Relaxed structures from a DFT study of Sb on Ge's site at the Lomer edge dislocation in Ge (Fd-3m)

They can include metastable forms and reference structures, such as a clean host or a free molecule. Learned potentials proposed many of the starting structures, and made any amorphous part.

The defect in the dipole's cell (Ge559Sb, charge -1), relaxed in r2SCAN:
560
Lattice="19.962 -20.1924 -2.0262 19.9653 20.1924 1.9898 0 0 16.0607" pbc="T T T"
Ge 30.637 -4.812 -0.061
Ge 20.052 -18.033 -0.02
Ge 22.158 -16.589 -0.022
Ge 18.174 -16.546 -0.019
Ge 20.494 -12.27 -0.019
Ge 24.51 -12.275 -0.024
Ge 16.588 -12.21 -0.015
Ge 12.658 -12.083 -0.013
Ge 26.58 -10.853 -0.027
Ge 10.644 -10.761 -0.011
Ge 14.664 -10.762 -0.015
Ge 18.563 -10.793 -0.017
Ge 22.507 -10.825 -0.022
Ge 8.654 -6.769 -0.009
Ge 12.651 -6.767 -0.013
Ge 16.53 -6.604 -0.015
Ge 20.406 -6.496 -0.02
Ge 24.427 -6.474 -0.031
Ge 28.567 -6.324 -0.024
Ge 32.683 -6.333 -0.042
Ge 10.652 -5.471 -0.011
Ge 6.789 -5.261 -0.009
Ge 14.517 -5.26 -0.014
Ge 18.37 -5.056 -0.017
Ge 22.348 -5.038 -0.024
Ge 26.399 -4.981 -0.05
Ge 34.828 -4.958 -0.04
Ge 9.409 -1.307 -0.01
Ge 11.903 -1.305 -0.012
Ge 5.644 -0.818 -0.006
Ge 15.666 -0.818 -0.016
Ge 1.612 -0.743 -0.003
Ge 19.682 -0.746 -0.022
Ge 23.689 -0.692 -0.033
Ge 37.501 -0.688 -0.04
Ge 33.402 -0.546 -0.044
Ge 19.69 -19.44 1.988
Ge 22.34 -15.156 1.986
Ge 18.358 -15.129 1.99
Ge 20.398 -13.697 1.988
Ge 24.433 -13.74 1.984
Ge 16.517 -13.582 1.992
Ge 10.649 -9.423 1.996
Ge 14.668 -9.421 1.993
Ge 18.566 -9.397 1.991
Ge 22.508 -9.374 1.987
Ge 26.578 -9.354 1.981
Ge 30.616 -9.344 1.979
Ge 8.634 -8.1 1.998
Ge 12.662 -8.099 1.994
Ge 16.594 -7.976 1.992
Ge 20.5 -7.922 1.989
Ge 24.513 -7.928 1.985
Ge 28.593 -7.839 1.98
Ge 10.655 -4.169 1.997
Ge 6.88 -3.899 1.999
Ge 14.433 -3.897 1.994
Ge 18.183 -3.639 1.99
Ge 22.142 -3.613 1.986
Ge 26.122 -3.582 1.983
Ge 34.996 -3.505 1.973
Ge 30.8 -3.345 1.978
Ge 8.882 -2.594 1.997
Ge 12.428 -2.595 1.996
Ge 5.201 -2.215 2.002
Ge 16.113 -2.213 1.992
Ge 20.054 -2.144 1.988
Ge 24.023 -2.088 1.988
Ge 37.173 -2.107 1.969
Sb 28.261 -1.98 1.981
Ge 33.057 -1.957 1.974
Ge 8.284 1.973 2.001
Ge 13.025 1.973 1.994
Ge 4.112 2.115 2.005
Ge 17.18 2.118 1.987
Ge 21.18 2.165 1.986
Ge 25.117 2.25 1.982
Ge 36.065 2.227 1.973
Ge 28.82 2.611 1.979
Ge 32.374 2.602 1.977
Ge 10.654 3.242 1.997
Ge 6.31 3.496 2.001
Ge 14.991 3.506 1.992
Ge 19.085 3.619 1.988
Ge 23.046 3.667 1.984
Ge 26.815 3.915 1.981
Ge 34.38 3.906 1.976
Ge 30.601 4.178 1.978
Ge 8.629 7.823 1.999
Ge 12.672 7.826 1.994
Ge 16.747 7.927 1.99
Ge 20.753 7.936 1.985
Ge 24.661 7.988 1.982
Ge 28.595 8.108 1.98
Ge 10.652 9.333 1.995
Ge 14.682 9.348 1.993
Ge 18.745 9.382 1.987
Ge 22.689 9.407 1.984
Ge 26.589 9.43 1.982
Ge 24.742 13.589 1.982
Ge 16.835 13.74 1.989
Ge 20.865 13.704 1.986
Ge 22.904 15.139 1.984
Ge 18.925 15.162 1.988
Ge 20.052 -18.032 3.996
Ge 22.158 -16.589 3.993
Ge 18.175 -16.545 3.998
Ge 20.494 -12.27 3.996
Ge 24.509 -12.275 3.992
Ge 16.588 -12.21 3.999
Ge 12.658 -12.083 4.002
Ge 26.58 -10.853 3.99
Ge 10.644 -10.76 4.004
Ge 14.664 -10.762 4
Ge 18.563 -10.793 3.998
Ge 22.507 -10.825 3.994
Ge 8.654 -6.768 4.006
Ge 12.651 -6.767 4.002
Ge 16.53 -6.604 4
Ge 20.406 -6.496 3.997
Ge 24.427 -6.475 3.999
Ge 28.567 -6.324 3.985
Ge 32.682 -6.332 3.993
Ge 10.652 -5.471 4.004
Ge 6.789 -5.261 4.006
Ge 14.517 -5.26 4.002
Ge 18.371 -5.056 3.998
Ge 22.349 -5.038 3.997
Ge 26.4 -4.981 4.016
Ge 34.827 -4.957 3.985
Ge 30.636 -4.811 4.018
Ge 9.409 -1.307 4.005
Ge 11.902 -1.305 4.004
Ge 5.644 -0.818 4.01
Ge 15.665 -0.818 4
Ge 1.612 -0.743 4.013
Ge 19.682 -0.745 3.998
Ge 23.689 -0.692 4.007
Ge 37.501 -0.688 3.979
Ge 33.402 -0.546 3.993
Ge 7.874 0.558 4.008
Ge 13.438 0.561 4.002
Ge 3.767 0.697 4.013
Ge 17.535 0.709 3.996
Ge 21.549 0.768 3.996
Ge 35.628 0.832 3.983
Ge 25.527 0.869 4.004
Ge 29.36 1.338 3.993
Ge 31.855 1.311 3.985
Ge 10.652 4.776 4.005
Ge 6.444 4.958 4.009
Ge 14.853 4.963 4
Ge 18.904 5.047 3.995
Ge 22.874 5.078 3.994
Ge 26.735 5.274 3.991
Ge 34.469 5.268 3.984
Ge 30.605 5.481 3.987
Ge 8.603 6.307 4.007
Ge 12.7 6.313 4.003
Ge 16.819 6.466 3.998
Ge 20.841 6.512 3.993
Ge 24.722 6.617 3.99
Ge 28.605 6.777 3.989
Ge 32.605 6.777 3.984
Ge 14.687 10.846 4.001
Ge 18.752 10.832 3.996
Ge 22.695 10.801 3.992
Ge 26.594 10.771 3.99
Ge 24.669 12.218 3.99
Ge 16.751 12.278 3.998
Ge 20.765 12.278 3.994
Ge 12.677 12.359 4.003
Ge 19.119 16.593 3.997
Ge 23.094 16.555 3.993
Ge 21.218 18.042 3.995
Ge 27.762 -0.466 4.116
Ge 19.688 -19.441 6.003
Ge 22.34 -15.156 6.002
Ge 18.359 -15.128 6.006
Ge 20.399 -13.697 6.004
Ge 24.433 -13.74 5.999
Ge 16.518 -13.581 6.007
Ge 10.649 -9.423 6.012
Ge 14.668 -9.42 6.008
Ge 18.566 -9.397 6.006
Ge 22.506 -9.376 6.004
Ge 26.581 -9.351 5.997
Ge 30.612 -9.339 5.994
Ge 8.635 -8.099 6.013
Ge 12.662 -8.099 6.01
Ge 16.594 -7.976 6.007
Ge 20.499 -7.923 6.005
Ge 24.511 -7.933 6.007
Ge 28.591 -7.829 5.999
Ge 10.655 -4.169 6.012
Ge 6.878 -3.899 6.014
Ge 14.434 -3.897 6.01
Ge 18.188 -3.639 6.006
Ge 22.159 -3.608 6.004
Ge 26.251 -3.499 6.005
Ge 34.959 -3.492 5.991
Ge 30.619 -3.238 5.998
Ge 8.882 -2.594 6.013
Ge 12.428 -2.596 6.011
Ge 5.198 -2.216 6.017
Ge 16.116 -2.214 6.007
Ge 20.063 -2.148 6.004
Ge 24.063 -2.106 6.009
Ge 37.154 -2.106 5.986
Ge 28.228 -1.98 6.031
Ge 32.988 -1.968 5.994
Ge 8.284 1.973 6.016
Ge 13.025 1.974 6.01
Ge 4.112 2.115 6.021
Ge 17.18 2.119 6.004
Ge 21.18 2.165 6.005
Ge 25.113 2.247 6.018
Ge 36.067 2.227 5.991
Ge 28.825 2.618 6.005
Ge 32.375 2.602 5.995
Ge 10.655 3.242 6.013
Ge 6.311 3.496 6.017
Ge 14.991 3.506 6.008
Ge 19.086 3.62 6.005
Ge 23.046 3.668 6.006
Ge 26.813 3.911 5.998
Ge 34.381 3.905 5.991
Ge 30.606 4.182 5.997
Ge 8.629 7.822 6.014
Ge 12.673 7.826 6.011
Ge 16.747 7.927 6.006
Ge 20.754 7.935 6.001
Ge 24.662 7.988 5.999
Ge 28.595 8.109 5.996
Ge 10.652 9.333 6.014
Ge 14.682 9.348 6.01
Ge 18.746 9.382 6.004
Ge 22.689 9.407 5.999
Ge 26.589 9.431 5.997
Ge 24.742 13.589 5.998
Ge 16.834 13.741 6.008
Ge 20.865 13.705 6.003
Ge 22.904 15.139 6
Ge 18.924 15.162 6.005
Ge 20.051 -18.033 8.011
Ge 22.158 -16.589 8.008
Ge 18.173 -16.547 8.012
Ge 20.494 -12.271 8.012
Ge 24.51 -12.274 8.007
Ge 16.588 -12.21 8.015
Ge 12.66 -12.081 8.017
Ge 26.58 -10.852 8.005
Ge 10.644 -10.76 8.019
Ge 14.665 -10.76 8.016
Ge 18.563 -10.793 8.013
Ge 22.507 -10.826 8.011
Ge 8.653 -6.768 8.021
Ge 12.651 -6.766 8.017
Ge 16.53 -6.603 8.015
Ge 20.407 -6.495 8.012
Ge 24.436 -6.461 8.008
Ge 28.561 -6.312 8.004
Ge 32.66 -6.309 7.999
Ge 10.651 -5.471 8.02
Ge 6.788 -5.261 8.022
Ge 14.517 -5.26 8.017
Ge 18.371 -5.056 8.014
Ge 22.35 -5.038 8.011
Ge 26.405 -4.962 8.01
Ge 34.817 -4.955 7.997
Ge 30.61 -4.777 8.005
Ge 9.409 -1.307 8.02
Ge 11.903 -1.305 8.019
Ge 5.643 -0.819 8.025
Ge 15.668 -0.819 8.015
Ge 1.609 -0.743 8.028
Ge 19.689 -0.748 8.011
Ge 23.707 -0.694 8.014
Ge 37.496 -0.688 7.994
Ge 27.808 -0.548 8.019
Ge 33.389 -0.548 8
Ge 7.873 0.557 8.023
Ge 13.439 0.56 8.017
Ge 3.766 0.697 8.028
Ge 17.54 0.706 8.01
Ge 21.56 0.762 8.009
Ge 25.576 0.833 8.009
Ge 35.62 0.828 7.996
Ge 29.352 1.312 8.003
Ge 31.847 1.312 8.001
Ge 10.652 4.776 8.021
Ge 6.444 4.958 8.025
Ge 14.853 4.963 8.016
Ge 18.904 5.047 8.012
Ge 22.874 5.079 8.012
Ge 26.736 5.274 8.006
Ge 34.47 5.269 7.999
Ge 30.608 5.484 8.004
Ge 8.603 6.308 8.023
Ge 12.699 6.313 8.02
Ge 16.819 6.466 8.015
Ge 20.84 6.513 8.011
Ge 24.722 6.616 8.006
Ge 28.605 6.777 8.004
Ge 32.607 6.78 8
Ge 14.689 10.843 8.02
Ge 18.752 10.833 8.012
Ge 22.695 10.801 8.007
Ge 26.595 10.772 8.005
Ge 24.67 12.218 8.006
Ge 16.75 12.278 8.015
Ge 20.765 12.278 8.009
Ge 12.681 12.355 8.027
Ge 19.107 16.596 8.013
Ge 23.09 16.556 8.008
Ge 21.211 18.042 8.01
Ge 19.688 -19.441 10.018
Ge 22.34 -15.156 10.016
Ge 18.358 -15.129 10.019
Ge 20.398 -13.699 10.018
Ge 24.434 -13.74 10.014
Ge 16.518 -13.582 10.023
Ge 10.649 -9.422 10.027
Ge 14.668 -9.42 10.024
Ge 18.566 -9.397 10.021
Ge 22.509 -9.372 10.017
Ge 26.579 -9.35 10.012
Ge 30.611 -9.336 10.009
Ge 8.634 -8.099 10.029
Ge 12.662 -8.098 10.025
Ge 16.594 -7.975 10.023
Ge 20.499 -7.922 10.02
Ge 24.513 -7.924 10.015
Ge 28.589 -7.828 10.011
Ge 10.655 -4.169 10.027
Ge 6.878 -3.899 10.029
Ge 14.435 -3.896 10.025
Ge 18.19 -3.639 10.021
Ge 22.163 -3.606 10.017
Ge 26.26 -3.499 10.013
Ge 34.952 -3.49 10.004
Ge 30.608 -3.237 10.008
Ge 8.881 -2.595 10.027
Ge 12.428 -2.595 10.026
Ge 5.198 -2.216 10.032
Ge 16.117 -2.214 10.023
Ge 20.066 -2.149 10.019
Ge 24.071 -2.108 10.018
Ge 37.15 -2.107 10
Ge 28.231 -1.971 10.012
Ge 32.979 -1.968 10.005
Ge 8.284 1.973 10.031
Ge 13.026 1.973 10.024
Ge 4.112 2.114 10.035
Ge 17.184 2.116 10.018
Ge 21.186 2.162 10.015
Ge 25.13 2.231 10.012
Ge 36.063 2.225 10.003
Ge 28.827 2.607 10.009
Ge 32.376 2.602 10.008
Ge 10.655 3.241 10.028
Ge 6.31 3.495 10.032
Ge 14.992 3.504 10.023
Ge 19.09 3.616 10.018
Ge 23.058 3.656 10.014
Ge 26.819 3.907 10.011
Ge 34.38 3.906 10.006
Ge 30.603 4.178 10.009
Ge 8.629 7.824 10.03
Ge 12.671 7.828 10.026
Ge 16.747 7.927 10.022
Ge 20.751 7.938 10.016
Ge 24.662 7.989 10.013
Ge 28.595 8.109 10.011
Ge 10.651 9.336 10.029
Ge 14.682 9.347 10.028
Ge 18.744 9.384 10.019
Ge 22.688 9.407 10.015
Ge 26.59 9.431 10.012
Ge 24.741 13.589 10.013
Ge 16.827 13.745 10.022
Ge 20.862 13.706 10.017
Ge 22.902 15.139 10.015
Ge 18.92 15.163 10.019
Ge 20.052 -18.032 12.025
Ge 22.158 -16.589 12.023
Ge 18.175 -16.545 12.026
Ge 20.493 -12.271 12.026
Ge 24.51 -12.274 12.022
Ge 16.588 -12.21 12.03
Ge 12.658 -12.083 12.033
Ge 26.581 -10.852 12.019
Ge 10.644 -10.76 12.034
Ge 14.664 -10.762 12.031
Ge 18.563 -10.793 12.028
Ge 22.506 -10.827 12.022
Ge 8.653 -6.768 12.036
Ge 12.651 -6.766 12.033
Ge 16.53 -6.603 12.03
Ge 20.407 -6.495 12.026
Ge 24.435 -6.461 12.021
Ge 28.561 -6.312 12.017
Ge 32.66 -6.308 12.014
Ge 10.651 -5.471 12.035
Ge 6.788 -5.261 12.037
Ge 14.517 -5.26 12.032
Ge 18.371 -5.056 12.028
Ge 22.349 -5.038 12.024
Ge 26.405 -4.962 12.017
Ge 34.817 -4.954 12.009
Ge 30.609 -4.776 12.013
Ge 9.409 -1.307 12.035
Ge 11.903 -1.305 12.034
Ge 5.643 -0.819 12.04
Ge 15.668 -0.818 12.029
Ge 1.609 -0.743 12.043
Ge 19.688 -0.747 12.025
Ge 23.706 -0.693 12.02
Ge 37.496 -0.688 12.007
Ge 27.807 -0.548 12.003
Ge 33.389 -0.549 12.01
Ge 7.874 0.557 12.038
Ge 13.438 0.561 12.032
Ge 3.766 0.697 12.043
Ge 17.539 0.706 12.026
Ge 21.559 0.762 12.023
Ge 25.576 0.833 12.017
Ge 35.62 0.828 12.01
Ge 29.352 1.312 12.014
Ge 31.847 1.312 12.014
Ge 10.653 4.775 12.035
Ge 6.444 4.958 12.039
Ge 14.853 4.963 12.029
Ge 18.906 5.045 12.024
Ge 22.875 5.078 12.016
Ge 26.737 5.273 12.016
Ge 34.469 5.268 12.014
Ge 30.608 5.484 12.013
Ge 8.604 6.307 12.037
Ge 12.699 6.314 12.033
Ge 16.821 6.463 12.028
Ge 20.841 6.511 12.021
Ge 24.723 6.616 12.019
Ge 28.606 6.777 12.018
Ge 32.607 6.779 12.013
Ge 18.749 10.834 12.027
Ge 22.694 10.802 12.022
Ge 26.594 10.772 12.02
Ge 14.682 10.852 12.032
Ge 24.669 12.218 12.021
Ge 16.748 12.28 12.029
Ge 20.763 12.279 12.024
Ge 12.671 12.369 12.034
Ge 19.104 16.597 12.027
Ge 23.088 16.556 12.024
Ge 21.21 18.041 12.025
Ge 19.69 -19.44 14.033
Ge 22.34 -15.156 14.031
Ge 18.358 -15.129 14.035
Ge 20.398 -13.697 14.033
Ge 24.433 -13.74 14.029
Ge 16.517 -13.582 14.038
Ge 10.648 -9.423 14.042
Ge 14.667 -9.421 14.039
Ge 18.566 -9.397 14.036
Ge 22.506 -9.376 14.03
Ge 26.581 -9.352 14.026
Ge 30.613 -9.339 14.023
Ge 8.634 -8.1 14.044
Ge 12.662 -8.099 14.04
Ge 16.594 -7.976 14.038
Ge 20.499 -7.923 14.034
Ge 24.511 -7.933 14.023
Ge 28.592 -7.829 14.022
Ge 10.655 -4.169 14.042
Ge 6.878 -3.899 14.044
Ge 14.434 -3.897 14.04
Ge 18.188 -3.64 14.035
Ge 22.158 -3.607 14.029
Ge 26.251 -3.499 14.02
Ge 34.959 -3.492 14.017
Ge 30.618 -3.238 14.019
Ge 8.881 -2.595 14.043
Ge 12.428 -2.596 14.042
Ge 5.199 -2.216 14.047
Ge 16.116 -2.213 14.038
Ge 20.062 -2.149 14.033
Ge 24.062 -2.105 14.026
Ge 37.154 -2.106 14.014
Ge 28.227 -1.98 13.992
Ge 32.988 -1.968 14.016
Ge 8.284 1.973 14.046
Ge 13.025 1.974 14.039
Ge 17.18 2.119 14.031
Ge 21.18 2.165 14.028
Ge 25.114 2.247 14.007
Ge 36.067 2.227 14.016
Ge 28.825 2.618 14.012
Ge 32.375 2.601 14.02
Ge 10.655 3.242 14.043
Ge 6.311 3.496 14.046
Ge 14.991 3.506 14.037
Ge 19.086 3.619 14.033
Ge 23.046 3.667 14.024
Ge 26.814 3.911 14.024
Ge 34.381 3.905 14.022
Ge 30.607 4.182 14.02
Ge 8.629 7.823 14.044
Ge 12.672 7.827 14.04
Ge 16.748 7.925 14.033
Ge 20.754 7.935 14.029
Ge 24.662 7.987 14.027
Ge 28.595 8.109 14.025
Ge 10.651 9.335 14.041
Ge 14.683 9.346 14.036
Ge 18.746 9.381 14.032
Ge 22.689 9.407 14.029
Ge 26.59 9.431 14.027
Ge 24.741 13.589 14.028
Ge 16.827 13.745 14.036
Ge 20.862 13.706 14.032
Ge 22.902 15.139 14.03
Ge 18.92 15.163 14.034
Ge 4.112 2.115 14.05
Ge 27.761 -0.466 15.907
Ge 13.438 0.561 16.047
Ge 17.536 0.708 16.04
Ge 21.55 0.768 16.037
Ge 35.627 0.832 16.023
Ge 25.528 0.868 16.022
Ge 29.359 1.339 16.025
Ge 31.854 1.311 16.03
Ge 10.652 4.776 16.05
Ge 14.853 4.963 16.044
Ge 18.904 5.047 16.04
Ge 22.874 5.078 16.034
Ge 26.735 5.274 16.031
Ge 34.469 5.268 16.029
Ge 30.605 5.481 16.031
Ge 12.699 6.313 16.047
Ge 16.819 6.466 16.044
Ge 20.841 6.512 16.038
Ge 24.722 6.617 16.035
Ge 28.605 6.777 16.033
Ge 32.605 6.777 16.03
Ge 14.689 10.842 16.042
Ge 18.752 10.831 16.04
Ge 22.695 10.801 16.036
Ge 26.595 10.771 16.035
Ge 24.67 12.218 16.035
Ge 16.751 12.277 16.041
Ge 20.765 12.278 16.038
Ge 12.681 12.355 16.038
Ge 19.107 16.596 16.042
Ge 23.09 16.556 16.038
Ge 21.211 18.042 16.04
Ge 7.874 0.558 16.053
Ge 3.767 0.697 16.058
Ge 6.444 4.958 16.055
Ge 8.603 6.308 16.052
